Relaxed crystal structures

Cs2NaIrO4 (I4/mmm), relaxed in r2SCAN:
{"group": "I4/mmm", "cell": {"a": 6.02, "c": 8.938}, "sites": [["Cs", "4d", 0, 0.5, 0.25], ["Na", "2b", 0, 0, 0.5], ["Ir", "2a", 0, 0, 0], ["O", "8h", 0.2179, 0.2179, 0]]}

Cs3IrO5 (P4/mbm), relaxed in r2SCAN:
{"group": "P4/mbm", "cell": {"a": 7.874, "c": 6.736}, "sites": [["Cs", "2a", 0, 0, 0], ["Cs", "4h", 0.3173, 0.8173, 0.5], ["Ir", "2d", 0, 0.5, 0], ["O", "2b", 0, 0, 0.5], ["O", "8k", 0.1137, 0.6137, 0.1914]]}

Cs4Na4Ir2O9 (C2/m), relaxed in r2SCAN:
{"group": "C2/m", "cell": {"a": 12.295, "b": 5.953, "c": 9.617, "beta": 104.3}, "sites": [["Cs", "4i", 0.17, 0, 0.3572], ["Cs", "4i", 0.1715, 0, 0.7436], ["Na", "4i", 0.2823, 0, 0.0709], ["Na", "4i", 0.4754, 0, 0.847], ["Ir", "2a", 0, 0, 0], ["Ir", "2d", 0, 0.5, 0.5], ["O", "4i", 0.3806, 0, 0.5868], ["O", "4i", 0.4018, 0, 0.3171], ["O", "8j", 0.1133, 0.2277, 0.0228], ["O", "2c", 0, 0, 0.5]]}

K3BaIrO5 (P1), relaxed in r2SCAN:
{"group": "P1", "cell": {"a": 6.265, "b": 6.118, "c": 5.411, "alpha": 67.41, "beta": 65.59, "gamma": 79}, "sites": [["Ba", "1a", 0.798, 0.602, 0.785], ["K", "1a", 0.3963, 0.8135, 0.3605], ["K", "1a", 0.1957, 0.3732, 0.1776], ["K", "1a", 0.5936, 0.207, 0.558], ["Ir", "1a", -0.0004, -0.009, -0.0011], ["O", "1a", -0.0193, -0.0281, 0.3684], ["O", "1a", 0.1434, 0.2982, 0.732], ["O", "1a", 0.6982, 0.1507, 0.019], ["O", "1a", 0.8355, 0.6703, 0.2302], ["O", "1a", 0.3012, 0.8327, 0.8874]]}

Na9Ir2O9 (P-1), relaxed in r2SCAN:
{"group": "P-1", "cell": {"a": 5.613, "b": 5.674, "c": 8.756, "alpha": 92.97, "beta": 95.95, "gamma": 103.11}, "sites": [["Na", "2i", 0.3569, 0.213, 0.9533], ["Na", "2i", 0.9144, 0.3152, 0.1322], ["Na", "2i", 0.4682, 0.4338, 0.2882], ["Na", "2i", 0.7537, 0.9606, 0.4015], ["Na", "1g", 0, 0.5, 0.5], ["Ir", "2i", 0.1984, 0.8771, 0.2365], ["O", "1a", 0, 0, 0], ["O", "2i", 0.5119, 0.074, 0.2045], ["O", "2i", 0.8894, 0.6688, 0.2778], ["O", "2i", 0.1392, 0.1515, 0.3569], ["O", "2i", 0.2671, 0.616, 0.1173]]}

Cs3IrO5 (I4/mcm), relaxed in r2SCAN:
{"group": "I4/mcm", "cell": {"a": 8.507, "c": 11.681}, "sites": [["Cs", "4a", 0, 0, 0.25], ["Cs", "8h", 0.1894, 0.6894, 0], ["Ir", "4b", 0, 0.5, 0.25], ["O", "4c", 0, 0, 0], ["O", "16l", 0.1355, 0.6355, 0.6845]]}

Cs4Na2Ir2O9 (Fmmm), relaxed in r2SCAN:
{"group": "Fmmm", "cell": {"a": 8.525, "b": 8.602, "c": 18.69}, "sites": [["Cs", "8e", 0.25, 0.25, 0], ["Cs", "8f", 0.25, 0.25, 0.25], ["Na", "8i", 0, 0, 0.1195], ["Ir", "8i", 0, 0, 0.3686], ["O", "4a", 0, 0, 0], ["O", "16m", 0, 0.2105, 0.3667], ["O", "16n", 0.217, 0, 0.3682]]}

Cs2AgIrO5 (Fmm2), relaxed in r2SCAN:
{"group": "Fmm2", "cell": {"a": 7.929, "b": 9.899, "c": 9.339}, "sites": [["Cs", "8b", 0.25, 0.25, 0], ["Ag", "4a", 0, 0, 0.2408], ["Ir", "4a", 0, 0, 0.7043], ["O", "4a", 0, 0, 0.5116], ["O", "8c", 0, 0.1636, 0.786], ["O", "8d", 0.2413, 0, 0.7075]]}
